Relaxed structures: P63/mmc MoSe2(0001) on P63mc ZnO(0001)B

4 cells of MoSe2(0001) on 4 of ZnO(0001)B, with [2-1-10] along [11-20]; the film is strained by −2.4% and −2.4% in the plane and +1.6% along its normal. The learned potential PET-MAD placed the film on the substrate, for up to three pairs of terminations. DFT then relaxed up to 6 Å on each side of the interface, with the rest of the substrate held and the rest of the film rigid, and the same atoms of each slab alone.

The interface (16 Mo, 36 O, 32 Se and 36 Zn atoms), relaxed in r2SCAN+rVV10:
120
Lattice="6.4641 0 0 3.232 5.5981 0 0 0 60.48" pbc="T T F"
Zn 3.262 1.895 6.565
Zn 6.437 1.898 6.57
Zn 4.85 4.635 6.57
O 1.617 0.942 6.825
O 4.85 0.963 6.837
O 3.241 3.739 6.837
O 6.46 3.741 6.841
Zn 4.848 0.887 8.772
Zn 3.189 3.76 8.775
Zn 6.507 3.761 8.778
Zn 1.617 0.937 8.909
O 3.239 1.874 9.451
O 6.459 1.873 9.451
O 4.848 4.663 9.452
O 8.081 4.67 9.49
Zn 3.232 1.866 11.426
Zn 6.464 1.866 11.426
Zn 4.848 4.665 11.426
Zn 8.08 4.665 11.426
O 1.616 0.933 12.052
O 4.848 0.933 12.052
O 3.232 3.732 12.052
O 6.464 3.732 12.052
Zn 1.616 0.933 14.027
Zn 4.848 0.933 14.027
Zn 3.232 3.732 14.027
Zn 6.464 3.732 14.027
O 3.232 1.866 14.653
O 6.464 1.866 14.653
O 4.848 4.665 14.653
O 8.08 4.665 14.653
Zn 3.232 1.866 16.628
Zn 6.464 1.866 16.628
Zn 4.848 4.665 16.628
Zn 8.08 4.665 16.628
O 1.616 0.933 17.254
O 4.848 0.933 17.254
O 3.232 3.732 17.254
O 6.464 3.732 17.254
Zn 1.616 0.933 19.229
Zn 4.848 0.933 19.229
Zn 3.232 3.732 19.229
Zn 6.464 3.732 19.229
O 3.232 1.866 19.855
O 6.464 1.866 19.855
O 4.848 4.665 19.855
O 8.08 4.665 19.855
Zn 3.232 1.866 21.83
Zn 6.464 1.866 21.83
Zn 4.848 4.665 21.83
Zn 8.08 4.665 21.83
O 1.616 0.933 22.456
O 4.848 0.933 22.456
O 3.232 3.732 22.456
O 6.464 3.732 22.456
Zn 1.618 0.933 24.389
Zn 4.85 0.893 24.439
Zn 3.199 3.752 24.439
Zn 6.5 3.752 24.439
O 3.233 1.866 24.991
O 6.466 1.866 24.991
O 4.85 4.666 24.991
O 8.082 4.665 25.22
Zn 3.128 1.806 26.933
Zn 6.574 1.805 26.932
Zn 4.851 4.79 26.933
Zn 8.083 4.666 27.284
O 1.619 0.934 27.667
O 4.851 1.046 27.677
O 3.333 3.677 27.677
O 6.369 3.677 27.676
Zn 4.851 2.8 28.633
Se 3.235 1.873 30.647
Se 6.489 1.874 30.646
Se 4.862 4.691 30.646
Se 8.094 4.679 30.616
Mo 3.259 0.006 32.321
Mo 6.465 0.006 32.32
Mo 4.862 2.813 32.335
Mo 8.094 2.829 32.321
Se 3.243 1.878 34.005
Se 6.481 1.878 34.005
Se 4.862 4.682 34.005
Se 8.094 4.679 34.018
Se 1.628 0.932 37.369
Se 4.86 0.932 37.369
Se 3.245 3.731 37.369
Se 6.477 3.731 37.369
Mo 1.629 2.798 39.054
Mo 4.861 2.798 39.054
Mo 3.245 5.597 39.054
Mo 6.477 5.597 39.054
Se 1.628 0.932 40.74
Se 4.86 0.932 40.74
Se 3.245 3.731 40.74
Se 6.477 3.731 40.74
Se 1.629 2.798 44.036
Se 4.861 2.798 44.036
Se 3.245 5.597 44.036
Se 6.477 5.597 44.036
Mo 1.628 0.932 45.722
Mo 4.86 0.932 45.722
Mo 3.245 3.731 45.722
Mo 6.477 3.731 45.722
Se 1.629 2.798 47.407
Se 4.861 2.798 47.407
Se 3.245 5.597 47.407
Se 6.477 5.597 47.407
Se 1.632 0.93 50.697
Se 4.864 0.93 50.697
Se 3.248 3.729 50.697
Se 6.48 3.729 50.697
Mo 1.633 2.796 52.372
Mo 4.865 2.796 52.372
Mo 3.249 5.595 52.372
Mo 6.481 5.595 52.372
Se 1.635 0.929 54.053
Se 4.867 0.929 54.053
Se 3.251 3.728 54.053
Se 6.483 3.728 54.053

The strained slab of P63/mmc MoSe2(0001) alone (16 Mo and 32 Se atoms), relaxed in r2SCAN+rVV10:
48
Lattice="6.4641 0 0 3.232 5.5981 0 0 0 38.4" pbc="T T F"
Se 3.245 1.86 7.515
Se 6.476 1.86 7.514
Se 4.861 4.659 7.515
Se 8.093 4.659 7.516
Mo 1.629 2.792 9.197
Mo 4.861 2.793 9.197
Mo 3.246 5.593 9.197
Mo 6.476 5.593 9.197
Se 3.245 1.86 10.878
Se 6.477 1.86 10.878
Se 4.861 4.659 10.878
Se 8.093 4.659 10.877
Se 1.63 0.925 14.146
Se 4.862 0.925 14.146
Se 3.246 3.724 14.146
Se 6.478 3.724 14.146
Mo 1.63 2.791 15.832
Mo 4.862 2.791 15.832
Mo 3.246 5.59 15.832
Mo 6.478 5.59 15.832
Se 1.63 0.925 17.517
Se 4.862 0.925 17.517
Se 3.246 3.724 17.517
Se 6.478 3.724 17.517
Se 1.63 2.791 20.813
Se 4.862 2.791 20.813
Se 3.246 5.59 20.813
Se 6.478 5.59 20.813
Mo 1.63 0.925 22.499
Mo 4.862 0.925 22.499
Mo 3.246 3.724 22.499
Mo 6.478 3.724 22.499
Se 1.63 2.791 24.185
Se 4.862 2.791 24.185
Se 3.246 5.59 24.185
Se 6.478 5.59 24.185
Se 1.633 0.922 27.474
Se 4.865 0.922 27.474
Se 3.249 3.721 27.474
Se 6.481 3.721 27.474
Mo 1.634 2.788 29.149
Mo 4.866 2.788 29.149
Mo 3.25 5.587 29.149
Mo 6.482 5.587 29.149
Se 1.636 0.921 30.83
Se 4.868 0.921 30.83
Se 3.252 3.72 30.83
Se 6.484 3.72 30.83

The interface (16 Mo, 36 O, 32 Se and 36 Zn atoms), relaxed in r2SCAN+rVV10:
120
Lattice="6.4641 0 0 3.232 5.5981 0 0 0 64" pbc="T T F"
O 6.467 0.006 7.718
Zn 1.461 0.849 8.745
Zn 5.008 0.848 8.743
Zn 3.236 3.92 8.741
O 3.234 1.876 9.176
Zn 6.466 3.741 9.38
O 6.464 1.903 9.636
O 4.874 4.66 9.641
O 8.056 4.659 9.639
Zn 3.234 1.869 11.255
Zn 6.466 1.839 11.586
Zn 4.822 4.685 11.59
Zn 8.108 4.684 11.588
O 1.668 0.968 12.122
O 4.8 0.967 12.12
O 3.234 3.676 12.121
O 6.465 3.735 12.157
Zn 1.616 0.933 14.101
Zn 4.848 0.933 14.101
Zn 3.232 3.732 14.101
Zn 6.464 3.732 14.101
O 3.232 1.866 14.726
O 6.464 1.866 14.726
O 4.848 4.665 14.726
O 8.08 4.665 14.726
Zn 3.232 1.866 16.702
Zn 6.464 1.866 16.702
Zn 4.848 4.665 16.702
Zn 8.08 4.665 16.702
O 1.616 0.933 17.327
O 4.848 0.933 17.327
O 3.232 3.732 17.327
O 6.464 3.732 17.327
Zn 1.616 0.933 19.303
Zn 4.848 0.933 19.303
Zn 3.232 3.732 19.303
Zn 6.464 3.732 19.303
O 3.232 1.866 19.928
O 6.464 1.866 19.928
O 4.848 4.665 19.928
O 8.08 4.665 19.928
Zn 3.232 1.866 21.904
Zn 6.464 1.866 21.904
Zn 4.848 4.665 21.904
Zn 8.08 4.665 21.904
O 1.616 0.933 22.529
O 4.848 0.933 22.529
O 3.232 3.732 22.529
O 6.464 3.732 22.529
Zn 1.616 0.933 24.505
Zn 4.848 0.933 24.505
Zn 3.232 3.732 24.505
Zn 6.464 3.732 24.505
O 3.232 1.866 25.13
O 6.464 1.866 25.13
O 4.848 4.665 25.13
O 8.08 4.665 25.13
Zn 3.221 1.858 27.099
Zn 6.474 1.857 27.099
Zn 4.848 4.675 27.1
Zn 8.08 4.662 27.094
O 1.616 0.931 27.678
O 4.848 0.915 27.751
O 3.218 3.737 27.751
O 6.477 3.737 27.75
Zn 1.615 0.931 29.701
Zn 4.847 1.171 29.698
Zn 3.439 3.609 29.699
Zn 6.255 3.608 29.698
O 3.198 1.844 30.243
O 6.496 1.844 30.242
O 4.848 4.701 30.238
Se 4.845 0.942 32.933
Se 1.613 0.957 32.939
Se 3.215 3.764 32.932
Se 6.474 3.764 32.932
Mo 3.225 0.027 34.617
Mo 6.465 0.027 34.617
Mo 4.845 2.823 34.594
Mo 8.077 2.819 34.617
Se 1.613 0.957 36.308
Se 4.845 0.964 36.294
Se 3.234 3.753 36.293
Se 6.455 3.753 36.293
Se 3.227 0.021 39.558
Se 6.459 0.021 39.558
Se 4.843 2.82 39.558
Se 8.075 2.82 39.558
Mo 1.611 0.954 41.243
Mo 4.843 0.954 41.243
Mo 3.227 3.753 41.243
Mo 6.459 3.753 41.243
Se 3.227 0.021 42.929
Se 6.459 0.021 42.929
Se 4.843 2.82 42.929
Se 8.075 2.82 42.929
Se 1.611 0.954 46.225
Se 4.843 0.954 46.225
Se 3.227 3.753 46.225
Se 6.459 3.753 46.225
Mo 3.227 0.021 47.911
Mo 6.459 0.021 47.911
Mo 4.843 2.82 47.911
Mo 8.075 2.82 47.911
Se 1.611 0.954 49.596
Se 4.843 0.954 49.596
Se 3.227 3.753 49.596
Se 6.459 3.753 49.596
Se 3.23 0.023 52.886
Se 6.462 0.023 52.886
Se 4.846 2.822 52.886
Se 8.078 2.822 52.886
Mo 1.615 0.957 54.561
Mo 4.847 0.957 54.561
Mo 3.231 3.756 54.561
Mo 6.463 3.756 54.561
Se 3.233 0.024 56.242
Se 6.465 0.024 56.242
Se 4.849 2.823 56.242
Se 8.081 2.823 56.242
